Relaxed structures from a DFT study of these cases:
- tricarbonyl(trimethylenemethane)ruthenium adsorbed on a full inhibitor layer of butyl(dimethylamino)dimethylsilane (bound by SiMe2(nBu)(NMe2) + H* → SiC6H15* + C2H7N; 0.7 per nm²) on methylated amorphous SiO2 (a model of SiOCH), with 2.8 Si-CH3 and 1.4 OH per nm²
- the reaction O-H* + Ru(tmm)(CO)3 → O-Ru(CO)3(tmm·H)* (Ru(tmm)(CO)3 = tricarbonyl(trimethylenemethane)ruthenium) at a full inhibitor layer of butyl(dimethylamino)dimethylsilane (bound by SiMe2(nBu)(NMe2) + H* → SiC6H15* + C2H7N; 0.7 per nm²) on methylated amorphous SiO2 (a model of SiOCH), with 2.8 Si-CH3 and 1.4 OH per nm²
- the reaction Ru(tmm)(CO)3 → Ru(tmm)(CO)2* + CO (Ru(tmm)(CO)3 = tricarbonyl(trimethylenemethane)ruthenium) at a full inhibitor layer of butyl(dimethylamino)dimethylsilane (bound by SiMe2(nBu)(NMe2) + H* → SiC6H15* + C2H7N; 0.7 per nm²) on methylated amorphous SiO2 (a model of SiOCH), with 2.8 Si-CH3 and 1.4 OH per nm²

They can include metastable forms and reference structures, such as a clean host or a free molecule. Learned potentials proposed many of the starting structures, and made any amorphous part.

A slab (C17H40O59RuSi30), relaxed in r2SCAN+rVV10 with the first 34 atoms held:
147
Lattice="12.0481 0 0 -0.1842 12.0409 0 0 0 27.5" pbc="T T F"
H 6.495 8.504 6
H 1.397 2.37 6.221
H 5.891 4.253 6.189
H 11.44 11.547 6.235
O 0.269 11.591 6.618
O 0.771 2.226 6.933
O 8.161 3.645 7.092
H 10.633 4.226 7.212
Si 6.606 3.958 7.436
Si 6.571 8.685 7.449
Si 0.771 0.764 7.654
O 7.192 10.182 7.743
H 2.94 4.14 7.884
Si 9.444 3.98 8.027
O 5.941 2.668 8.148
O 7.549 7.546 8.092
O 5.076 8.57 8.086
O 2.237 0.405 8.21
O 6.488 5.182 8.481
O 9.145 0.083 8.704
O 11.695 0.874 8.784
O 9.067 5.368 8.81
O 3.884 10.753 8.875
O 9.703 2.679 8.951
Si 7.654 6.183 8.968
Si 7.948 10.878 9
Si 3.326 0.06 9.347
Si 10.2 1.178 9.301
Si 4.285 9.267 9.312
O 8.806 9.659 9.647
O 2.968 8.441 9.835
O 6.863 11.426 10.101
O 5.329 9.28 10.562
O 2.308 11.819 10.685
Si 3.016 4.296 9.328
O 3.015 5.89 9.471
O 4.474 1.163 9.664
Si 5.368 2.514 9.671
O 4.381 3.742 9.992
O 1.796 3.591 10.134
O 7.312 6.457 10.523
Si 2.847 7.024 10.577
O 6.534 2.632 10.816
O 10.322 1.083 10.902
Si 9.197 9.477 11.213
O 1.397 6.797 11.272
O 11.722 3.258 11.535
O 10.675 10.029 11.471
O 4.125 7.035 11.589
Si 1.292 3.316 11.65
O 9.012 7.965 11.728
Si 7.092 11.464 11.716
Si 10.468 2.324 11.93
O 9.042 3.151 11.879
Si 4.959 8.406 11.919
Si 7.577 2.41 12.043
Si 7.662 7.093 11.963
Si 2.002 0.304 12.126
O 7.931 0.846 12.053
O 8.177 10.351 12.099
O 1.966 1.937 12.21
O 0.313 11.839 12.32
O 6.4 7.977 12.515
O 1.685 4.58 12.617
Si 1.158 6.125 12.734
O 3.954 9.279 12.833
Si 11.439 10.606 12.769
O 5.868 11.264 12.753
O 7.964 5.98 13.073
O 0.294 9.353 13.244
O 2.732 11.641 13.264
O 10.776 1.803 13.412
O 11.707 6.121 13.354
O 7.078 2.745 13.55
H 9.247 3.903 13.694
O 1.936 7.175 13.718
Si 3.353 10.296 13.94
O 10.429 11.223 13.893
Si 1.145 8.485 14.31
Si 5.969 11.232 14.419
Si 10.337 0.687 14.501
H 3.133 4.216 14.522
O 9.228 4.281 14.584
Si 8.538 5.763 14.585
H 7.005 9.074 14.749
H 8.26 10.311 14.714
O 8.778 0.965 14.796
H 3.71 1.755 14.804
H 4.844 3.951 14.804
O 6.242 0.708 14.949
Si 7.401 1.839 14.911
Si 11.318 6.494 14.929
O 9.734 6.827 14.932
O 2.256 9.517 14.866
O 4.522 10.715 14.947
O 4.489 7.413 15.128
C 7.254 10.09 15.063
C 3.855 3.857 15.258
H 1.427 2.512 15.378
O 0.076 7.875 15.361
C 3.553 2.42 15.659
H 6.333 5.475 15.665
H 2.094 0.1 15.849
O 11.189 0.899 15.826
H 11.454 4.201 15.819
C 7.259 6.009 15.873
H 7.039 7.076 15.932
H 3.809 4.527 16.122
H 0.898 5.117 16.108
C 11.854 5.176 16.094
C 2.131 2.236 16.174
H 7.244 10.125 16.156
C 4.372 7.499 16.262
H 4.259 2.084 16.428
C 7.332 2.735 16.509
C 1.842 0.808 16.648
H 6.453 3.374 16.594
H 8.226 3.326 16.69
H 7.634 5.699 16.85
H 11.85 10.1 16.771
H 1.95 2.942 16.995
Si 0.067 0.515 17.138
H 11.525 5.417 17.108
H 7.256 1.97 17.286
H 2.73 9.901 17.288
H 1.456 7.784 17.432
H 2.504 0.552 17.485
C 11.61 10.78 17.592
H 10.558 10.625 17.846
H 11.717 2.707 18.21
Ru 4.229 7.651 18.163
C 3.205 9.646 18.226
C 1.991 7.564 18.348
C 6.004 8.299 18.43
C 11.593 1.664 18.508
C 4.6 5.816 18.543
H 0.16 10.477 18.455
O 7.054 8.719 18.611
H 3.803 10.421 18.69
H 10.542 1.513 18.765
O 4.807 4.715 18.787
H 1.638 6.71 18.913
C 2.625 8.635 19.053
H 0.137 1.5 19.411
C 3.421 8.233 20.172
H 4.016 8.98 20.682
H 3.091 7.395 20.772

A slab (C17H40O59RuSi30), relaxed in r2SCAN+rVV10 with the first 34 atoms held:
147
Lattice="12.0481 0 0 -0.1842 12.0409 0 0 0 27.5" pbc="T T F"
H 6.495 8.504 6
H 1.397 2.37 6.221
H 5.891 4.253 6.189
H 11.44 11.547 6.235
O 0.269 11.591 6.618
O 0.771 2.226 6.933
O 8.161 3.645 7.092
H 10.633 4.226 7.212
Si 6.606 3.958 7.436
Si 6.571 8.685 7.449
Si 0.771 0.764 7.654
O 7.192 10.182 7.743
H 2.94 4.14 7.884
Si 9.444 3.98 8.027
O 5.941 2.668 8.148
O 7.549 7.546 8.092
O 5.076 8.57 8.086
O 2.237 0.405 8.21
O 6.488 5.182 8.481
O 9.145 0.083 8.704
O 11.695 0.874 8.784
O 9.067 5.368 8.81
O 3.884 10.753 8.875
O 9.703 2.679 8.951
Si 7.654 6.183 8.968
Si 7.948 10.878 9
Si 3.326 0.06 9.347
Si 10.2 1.178 9.301
Si 4.285 9.267 9.312
O 8.806 9.659 9.647
O 2.968 8.441 9.835
O 6.863 11.426 10.101
O 5.329 9.28 10.562
O 2.308 11.819 10.685
Si 3.013 4.296 9.331
O 3.007 5.891 9.47
O 4.474 1.164 9.664
Si 5.368 2.515 9.671
O 4.381 3.744 9.99
O 1.798 3.593 10.146
O 7.312 6.463 10.519
Si 2.85 7.024 10.58
O 6.536 2.634 10.813
O 10.327 1.085 10.903
Si 9.205 9.482 11.211
O 1.408 6.798 11.291
O 11.725 3.258 11.548
O 10.682 10.038 11.467
O 4.137 7.031 11.581
Si 1.295 3.315 11.663
O 9.024 7.969 11.721
Si 7.093 11.463 11.715
Si 10.47 2.322 11.938
O 9.044 3.148 11.885
Si 4.972 8.399 11.916
Si 7.577 2.41 12.042
Si 7.679 7.092 11.956
Si 2.012 0.298 12.132
O 7.93 0.846 12.051
O 8.18 10.351 12.097
O 1.966 1.931 12.216
O 0.334 11.815 12.352
O 6.411 7.967 12.516
O 1.69 4.577 12.634
Si 1.165 6.124 12.753
Si 11.439 10.59 12.782
O 5.869 11.259 12.752
O 3.978 9.246 12.866
O 7.998 5.972 13.049
O 2.773 11.639 13.248
O 0.26 9.317 13.263
O 10.779 1.794 13.418
O 11.71 6.125 13.365
O 7.069 2.746 13.546
H 9.219 3.895 13.717
O 1.947 7.169 13.741
Si 3.36 10.291 13.942
O 10.418 11.216 13.89
Si 1.139 8.475 14.335
Si 5.974 11.235 14.417
Si 10.328 0.677 14.504
O 9.191 4.277 14.605
Si 8.518 5.767 14.582
H 3.087 4.124 14.686
H 7.039 9.087 14.735
H 8.273 10.339 14.718
O 8.768 0.968 14.788
H 3.62 1.624 14.839
H 4.803 3.779 14.828
O 2.24 9.537 14.847
O 6.234 0.712 14.943
Si 7.393 1.844 14.91
Si 11.313 6.481 14.944
O 9.725 6.809 14.957
O 4.533 10.703 14.953
C 7.269 10.103 15.06
C 3.846 3.705 15.35
O 0.08 7.852 15.387
H 1.388 2.431 15.507
H 6.259 5.472 15.511
C 3.515 2.266 15.718
O 11.17 0.875 15.836
H 11.385 4.179 15.814
C 7.153 6.037 15.777
H 6.891 7.097 15.787
H 1.837 12.023 15.921
H 0.885 5.017 16.019
H 4.578 8.218 15.995
C 11.847 5.131 16.074
H 3.811 6.55 16.101
H 3.898 4.331 16.246
H 7.255 10.125 16.152
C 2.106 2.115 16.275
H 4.238 1.888 16.449
C 7.318 2.74 16.506
H 6.445 3.387 16.581
C 3.973 7.518 16.56
C 1.782 0.688 16.728
H 8.214 3.326 16.696
H 7.447 5.766 16.792
H 11.747 10.028 16.797
H 1.97 2.808 17.116
H 11.593 5.376 17.108
Si 12.037 0.443 17.175
H 7.225 1.981 17.287
C 2.978 8.044 17.441
H 3.919 9.991 17.538
H 2.427 0.401 17.567
C 11.471 10.714 17.601
H 10.405 10.577 17.8
H 2.138 6.089 17.861
C 3.337 9.264 18.092
H 11.665 2.637 18.247
C 2.329 7.075 18.267
C 11.508 1.596 18.537
O 7.28 8.658 18.456
H -0.033 10.403 18.497
C 6.241 8.193 18.584
Ru 4.492 7.443 18.736
H 10.448 1.47 18.768
O 5.309 4.501 18.804
C 5.022 5.61 18.796
H 2.685 9.654 18.864
H 1.644 7.415 19.035
H 0.025 1.415 19.455
C 4.29 7.695 20.623
O 4.133 7.857 21.745

A slab (C10H34O56Si30), relaxed in r2SCAN+rVV10 with the first 34 atoms held:
130
Lattice="12.0481 0 0 -0.1842 12.0409 0 0 0 27.5" pbc="T T F"
H 6.495 8.504 6
H 1.397 2.37 6.221
H 5.891 4.253 6.189
H 11.44 11.547 6.235
O 0.269 11.591 6.618
O 0.771 2.226 6.933
O 8.161 3.645 7.092
H 10.633 4.226 7.212
Si 6.606 3.958 7.436
Si 6.571 8.685 7.449
Si 0.771 0.764 7.654
O 7.192 10.182 7.743
H 2.94 4.14 7.884
Si 9.444 3.98 8.027
O 5.941 2.668 8.148
O 7.549 7.546 8.092
O 5.076 8.57 8.086
O 2.237 0.405 8.21
O 6.488 5.182 8.481
O 9.145 0.083 8.704
O 11.695 0.874 8.784
O 9.067 5.368 8.81
O 3.884 10.753 8.875
O 9.703 2.679 8.951
Si 7.654 6.183 8.968
Si 7.948 10.878 9
Si 3.326 0.06 9.347
Si 10.2 1.178 9.301
Si 4.285 9.267 9.312
O 8.806 9.659 9.647
O 2.968 8.441 9.835
O 6.863 11.426 10.101
O 5.329 9.28 10.562
O 2.308 11.819 10.685
Si 3.013 4.294 9.33
O 3.001 5.889 9.473
O 4.472 1.165 9.663
Si 5.366 2.516 9.67
O 4.383 3.747 9.99
O 1.802 3.583 10.143
O 7.307 6.461 10.517
Si 2.845 7.024 10.58
O 6.535 2.633 10.81
O 10.321 1.084 10.904
Si 9.202 9.482 11.214
O 1.401 6.802 11.288
O 11.724 3.255 11.534
O 10.68 10.027 11.485
O 4.133 7.03 11.58
Si 1.294 3.309 11.658
O 9.018 7.968 11.721
Si 7.092 11.467 11.715
Si 10.466 2.327 11.93
O 9.04 3.153 11.879
Si 4.967 8.399 11.916
Si 7.575 2.413 12.038
Si 7.673 7.092 11.953
Si 2.005 0.292 12.133
O 7.928 0.849 12.057
O 8.178 10.354 12.098
O 1.966 1.928 12.22
O 0.317 11.828 12.336
O 6.407 7.965 12.516
O 1.678 4.576 12.625
Si 1.153 6.123 12.747
O 5.864 11.265 12.746
Si 11.436 10.602 12.791
O 3.976 9.245 12.867
O 7.995 5.969 13.043
O 0.277 9.349 13.29
O 2.739 11.613 13.259
O 10.774 1.811 13.415
O 11.698 6.124 13.359
O 7.065 2.757 13.54
H 9.209 3.898 13.743
O 1.934 7.163 13.739
O 10.417 11.235 13.899
Si 3.357 10.276 13.956
Si 1.141 8.471 14.345
Si 5.968 11.242 14.412
Si 10.325 0.7 14.505
H 3.088 4.125 14.569
O 9.164 4.284 14.628
Si 8.501 5.78 14.583
H 7.073 9.109 14.677
H 8.278 10.387 14.746
O 8.768 0.993 14.798
H 3.656 1.652 14.824
H 4.804 3.824 14.773
O 6.232 0.72 14.936
Si 7.384 1.857 14.905
Si 11.302 6.479 14.939
O 2.267 9.495 14.882
O 9.714 6.815 14.955
C 7.27 10.115 15.048
O 4.531 10.714 14.95
C 3.835 3.751 15.272
H 1.396 2.444 15.427
O 0.071 7.847 15.385
H 6.221 5.536 15.459
C 3.521 2.318 15.681
O 11.166 0.91 15.836
H 11.426 4.164 15.767
C 7.122 6.073 15.758
H 6.888 7.14 15.774
H 2.038 0.018 15.884
H 3.844 4.421 16.137
H 0.872 5.067 16.087
C 11.829 5.13 16.071
H 7.218 10.096 16.14
C 2.104 2.154 16.214
H 4.235 1.972 16.436
C 7.285 2.759 16.499
H 6.418 3.417 16.544
C 1.797 0.728 16.685
H 8.184 3.334 16.705
H 11.714 10.072 16.724
H 7.384 5.778 16.774
H 1.94 2.859 17.039
H 11.497 5.34 17.091
Si 0.013 0.471 17.154
H 7.165 2.002 17.279
H 2.452 0.457 17.521
C 11.5 10.737 17.564
H 10.445 10.611 17.821
H 11.685 2.65 18.26
H 0.044 10.391 18.414
C 11.546 1.603 18.539
H 10.491 1.462 18.787
H 0.081 1.417 19.444

A slab (C10H34O56Si30), relaxed in r2SCAN+rVV10 with the first 34 atoms held:
130
Lattice="12.0481 0 0 -0.1842 12.0409 0 0 0 27.5" pbc="T T F"
H 6.495 8.504 6
H 1.397 2.37 6.221
H 5.891 4.253 6.189
H 11.44 11.547 6.235
O 0.269 11.591 6.618
O 0.771 2.226 6.933
O 8.161 3.645 7.092
H 10.633 4.226 7.212
Si 6.606 3.958 7.436
Si 6.571 8.685 7.449
Si 0.771 0.764 7.654
O 7.192 10.182 7.743
H 2.94 4.14 7.884
Si 9.444 3.98 8.027
O 5.941 2.668 8.148
O 7.549 7.546 8.092
O 5.076 8.57 8.086
O 2.237 0.405 8.21
O 6.488 5.182 8.481
O 9.145 0.083 8.704
O 11.695 0.874 8.784
O 9.067 5.368 8.81
O 3.884 10.753 8.875
O 9.703 2.679 8.951
Si 7.654 6.183 8.968
Si 7.948 10.878 9
Si 3.326 0.06 9.347
Si 10.2 1.178 9.301
Si 4.285 9.267 9.312
O 8.806 9.659 9.647
O 2.968 8.441 9.835
O 6.863 11.426 10.101
O 5.329 9.28 10.562
O 2.308 11.819 10.685
Si 3.021 4.284 9.32
O 3.026 5.879 9.461
O 4.472 1.162 9.662
Si 5.365 2.514 9.664
O 4.385 3.744 9.992
O 1.81 3.538 10.1
O 7.313 6.378 10.541
Si 2.852 7.017 10.559
O 6.537 2.641 10.783
O 10.345 1.094 10.903
O 1.386 6.782 11.22
Si 9.188 9.482 11.21
O 11.747 3.273 11.52
O 10.664 9.997 11.54
Si 1.315 3.281 11.622
O 4.12 7.04 11.585
O 9.01 7.948 11.627
O 9.054 3.198 11.722
Si 7.093 11.498 11.731
Si 10.457 2.379 11.894
Si 4.984 8.392 11.922
O 7.932 0.887 12.041
Si 7.619 2.469 11.977
Si 7.7 7.053 11.951
Si 1.965 0.261 12.124
O 8.158 10.352 12.098
O 1.945 1.894 12.208
O 0.279 11.799 12.334
O 1.768 4.556 12.55
O 6.422 7.925 12.5
Si 1.177 6.076 12.666
Si 11.387 10.607 12.848
O 5.903 11.318 12.825
O 4.052 9.242 12.928
O 8.121 6.064 13.158
O 2.661 11.535 13.24
O 11.732 5.975 13.29
O 10.709 1.885 13.4
O 0.172 9.351 13.448
O 7.148 2.885 13.47
O 1.914 7.146 13.658
O 10.36 11.3 13.909
H 10.081 8.389 13.997
H 8.447 9.032 14.047
Si 3.321 10.245 13.973
H 4.113 2.339 14.211
H 3.091 3.757 14.408
Si 1.09 8.379 14.371
Si 10.266 0.772 14.484
C 9.14 8.367 14.545
Si 5.862 11.431 14.491
Si 8.609 6.616 14.637
O 8.7 1.035 14.782
Si 7.372 1.997 14.84
O 6.125 0.955 14.903
C 3.858 3.152 14.893
Si 11.525 6.074 14.937
O 2.263 9.386 14.879
H 4.749 3.776 15.001
O 4.413 10.867 14.965
O 9.941 5.848 15.192
H 1.491 2.107 15.312
H 6.579 6.007 15.32
H 8.091 10.658 15.304
O 0.069 7.578 15.366
H 6.845 9.396 15.45
H 9.337 8.75 15.548
C 7.045 10.466 15.504
H 0.001 3.786 15.587
H 2.493 0.728 15.696
H 1.455 4.797 15.667
O 7.401 6.331 15.693
O 11.125 1.011 15.807
C 0.381 4.773 15.858
C 2.155 1.697 16.082
C 3.366 2.62 16.231
C 7.461 3.059 16.329
H 8.298 3.757 16.267
H 0.783 10.55 16.38
H 6.553 3.639 16.491
H 6.829 10.782 16.531
H 4.17 2.084 16.746
H 11.143 10.171 16.744
H 3.091 3.46 16.88
H 0.23 4.911 16.932
C -0.033 10.735 17.082
Si 11.844 0.514 17.21
H 7.615 2.422 17.204
C 1.367 1.512 17.383
H 1.102 2.499 17.781
H 0.275 10.324 18.047
H 2.003 1.047 18.147
H 9.734 0.296 18.484
C 10.656 0.872 18.598
H 10.39 1.932 18.618
H 11.087 0.619 19.57

A slab (C17H40O59RuSi30), relaxed in r2SCAN+rVV10 with the first 34 atoms held:
147
Lattice="12.0481 0 0 -0.1842 12.0409 0 0 0 27.5" pbc="T T F"
H 6.495 8.504 6
H 1.397 2.37 6.221
H 5.891 4.253 6.189
H 11.44 11.547 6.235
O 0.269 11.591 6.618
O 0.771 2.226 6.933
O 8.161 3.645 7.092
H 10.633 4.226 7.212
Si 6.606 3.958 7.436
Si 6.571 8.685 7.449
Si 0.771 0.764 7.654
O 7.192 10.182 7.743
H 2.94 4.14 7.884
Si 9.444 3.98 8.027
O 5.941 2.668 8.148
O 7.549 7.546 8.092
O 5.076 8.57 8.086
O 2.237 0.405 8.21
O 6.488 5.182 8.481
O 9.145 0.083 8.704
O 11.695 0.874 8.784
O 9.067 5.368 8.81
O 3.884 10.753 8.875
O 9.703 2.679 8.951
Si 7.654 6.183 8.968
Si 7.948 10.878 9
Si 3.326 0.06 9.347
Si 10.2 1.178 9.301
Si 4.285 9.267 9.312
O 8.806 9.659 9.647
O 2.968 8.441 9.835
O 6.863 11.426 10.101
O 5.329 9.28 10.562
O 2.308 11.819 10.685
Si 3.025 4.291 9.322
O 3.038 5.886 9.459
O 4.471 1.162 9.663
Si 5.364 2.513 9.659
O 4.385 3.742 9.993
O 1.813 3.561 10.116
O 7.329 6.367 10.556
Si 2.853 7.018 10.563
O 6.547 2.64 10.763
O 10.355 1.097 10.903
O 1.387 6.77 11.222
Si 9.194 9.468 11.205
O 11.752 3.279 11.526
O 10.678 9.981 11.513
Si 1.318 3.294 11.635
O 4.115 7.044 11.595
O 9.01 7.939 11.621
O 9.064 3.198 11.721
Si 7.108 11.494 11.724
Si 10.466 2.38 11.896
Si 4.982 8.397 11.919
O 7.947 0.885 12.018
Si 7.628 2.464 11.952
Si 7.701 7.048 11.98
Si 1.971 0.269 12.123
O 8.177 10.356 12.092
O 1.953 1.903 12.211
O 0.284 11.805 12.315
O 6.423 7.951 12.49
O 1.759 4.558 12.584
Si 1.163 6.079 12.674
Si 11.401 10.599 12.814
O 5.916 11.314 12.816
O 4.034 9.257 12.91
O 8.097 6.123 13.24
O 11.716 6.006 13.298
O 2.661 11.561 13.26
O 10.723 1.879 13.402
O 7.14 2.863 13.44
O 0.213 9.363 13.411
O 1.91 7.156 13.654
H 10.112 8.353 13.877
O 10.375 11.281 13.879
H 8.541 9.122 13.998
Si 3.32 10.255 13.97
H 3.395 2.821 14.162
Si 1.098 8.395 14.364
Si 10.277 0.744 14.462
C 9.215 8.434 14.491
Si 5.886 11.417 14.476
O 8.705 0.99 14.738
Si 8.559 6.727 14.729
H 5.151 7.377 14.722
Si 7.399 1.977 14.801
H 5.266 5.614 14.81
O 6.152 0.938 14.9
Si 11.487 6.122 14.944
H 3.687 6.413 14.909
O 2.268 9.399 14.891
H 4.862 3.238 15.032
O 4.438 10.843 14.958
C 3.791 3.071 15.148
O 9.915 5.922 15.235
C 4.741 6.486 15.192
H 8.107 10.66 15.33
H 1.496 1.836 15.354
H 3.342 4.021 15.447
O 0.072 7.62 15.367
H 9.516 8.866 15.447
H 6.894 9.365 15.385
H -0.007 3.831 15.549
C 7.059 10.438 15.486
H 1.419 4.863 15.698
H 3.895 1.029 15.793
O 11.118 0.958 15.801
O 7.37 6.562 15.762
C 0.342 4.818 15.859
H 7.061 4.064 16.044
C 3.475 1.97 16.147
C 7.571 3.118 16.222
C 1.976 1.8 16.34
H 8.632 3.35 16.347
H 11.518 9.989 16.519
H 6.8 10.718 16.513
H 1.786 11.686 16.476
H 4.839 8.734 16.629
C 4.79 6.589 16.677
H 1.578 2.659 16.89
H 0.157 4.919 16.932
C 1.575 0.5 17.037
H 5.104 4.486 16.979
H 3.953 2.172 17.115
Si 11.772 0.33 17.186
H 7.209 2.677 17.153
H 9.994 10.497 17.246
C 4.846 7.864 17.276
C 11.079 10.59 17.319
C 4.998 5.44 17.476
Ru 6.826 6.79 17.744
H 2.034 0.441 18.033
C 7.809 8.397 18.064
C 8.247 5.579 18.198
H 4.439 8.025 18.267
H 11.384 10.147 18.27
O 8.277 9.366 18.445
H 11.354 2.404 18.467
O 9.116 4.918 18.526
H 4.576 5.392 18.474
H 9.998 1.287 18.616
C 11.089 1.35 18.586
C 6.278 6.857 19.525
H 11.471 1.015 19.553
O 5.961 6.885 20.625

A slab (C10H34O56Si30), relaxed in r2SCAN+rVV10 with the first 34 atoms held:
130
Lattice="12.0481 0 0 -0.1842 12.0409 0 0 0 27.5" pbc="T T F"
H 6.495 8.504 6
H 1.397 2.37 6.221
H 5.891 4.253 6.189
H 11.44 11.547 6.235
O 0.269 11.591 6.618
O 0.771 2.226 6.933
O 8.161 3.645 7.092
H 10.633 4.226 7.212
Si 6.606 3.958 7.436
Si 6.571 8.685 7.449
Si 0.771 0.764 7.654
O 7.192 10.182 7.743
H 2.94 4.14 7.884
Si 9.444 3.98 8.027
O 5.941 2.668 8.148
O 7.549 7.546 8.092
O 5.076 8.57 8.086
O 2.237 0.405 8.21
O 6.488 5.182 8.481
O 9.145 0.083 8.704
O 11.695 0.874 8.784
O 9.067 5.368 8.81
O 3.884 10.753 8.875
O 9.703 2.679 8.951
Si 7.654 6.183 8.968
Si 7.948 10.878 9
Si 3.326 0.06 9.347
Si 10.2 1.178 9.301
Si 4.285 9.267 9.312
O 8.806 9.659 9.647
O 2.968 8.441 9.835
O 6.863 11.426 10.101
O 5.329 9.28 10.562
O 2.308 11.819 10.685
Si 3.015 4.298 9.331
O 3.005 5.891 9.476
O 4.473 1.165 9.662
Si 5.367 2.515 9.671
O 4.386 3.748 9.989
O 1.804 3.59 10.146
O 7.304 6.462 10.516
Si 2.845 7.026 10.584
O 6.532 2.627 10.818
O 10.326 1.087 10.901
Si 9.199 9.48 11.214
O 1.403 6.8 11.296
O 11.725 3.266 11.532
O 10.678 10.022 11.481
O 4.131 7.035 11.586
Si 1.296 3.314 11.661
O 9.017 7.966 11.719
Si 7.094 11.471 11.716
Si 10.466 2.338 11.918
O 9.04 3.162 11.862
Si 4.97 8.401 11.919
Si 7.582 2.413 12.039
Si 7.674 7.089 11.952
Si 1.999 0.295 12.128
O 7.944 0.849 12.055
O 8.17 10.348 12.098
O 1.964 1.929 12.214
O 0.309 11.834 12.323
O 6.409 7.963 12.517
O 1.685 4.576 12.636
Si 1.156 6.122 12.757
Si 11.436 10.604 12.782
O 5.865 11.289 12.751
O 3.989 9.25 12.879
O 7.999 5.96 13.035
O 2.728 11.606 13.25
O 0.285 9.358 13.284
O 10.761 1.823 13.404
O 11.698 6.123 13.366
O 7.09 2.75 13.549
H 9.238 3.897 13.736
O 1.931 7.168 13.748
O 10.408 11.235 13.882
Si 3.354 10.283 13.959
Si 1.137 8.479 14.348
Si 5.96 11.264 14.418
Si 10.345 0.702 14.492
H 3.328 3.649 14.531
O 9.177 4.28 14.621
Si 8.5 5.768 14.575
H 7.036 9.118 14.689
H 8.263 10.379 14.749
O 8.793 0.987 14.834
Si 7.408 1.86 14.919
Si 11.296 6.485 14.942
O 2.268 9.497 14.886
O 6.238 0.739 14.956
O 9.705 6.812 14.956
O 4.518 10.745 14.953
H 2.644 1.301 15.054
C 7.251 10.124 15.054
H 6.225 5.462 15.437
O 0.057 7.86 15.383
H 1.358 2.421 15.456
C 3.347 3.264 15.552
C 2.371 2.11 15.737
C 7.102 6.04 15.734
H 6.829 7.097 15.721
O 11.274 0.909 15.77
H 4.365 2.931 15.766
H 11.393 4.181 15.796
H 0.862 5.057 16.084
C 11.82 5.141 16.084
H 7.2 10.11 16.146
H 3.119 4.094 16.229
C 7.332 2.761 16.516
H 6.482 3.44 16.578
H 1.695 11.572 16.613
H 8.246 3.316 16.717
H 7.364 5.779 16.76
H 11.125 10.046 16.89
H 11.507 5.37 17.106
C 2.379 1.565 17.162
C 1.555 0.282 17.345
Si 11.743 0.418 17.278
H 7.202 2.002 17.293
H 3.421 1.365 17.443
H 9.689 10.857 17.516
C 10.777 10.798 17.603
H 2.027 2.343 17.852
H 11.531 2.692 18.224
H 1.598 11.879 18.324
H 10.029 1.788 18.41
C 11.118 1.71 18.466
H 11.01 10.434 18.607
H 11.386 1.479 19.499
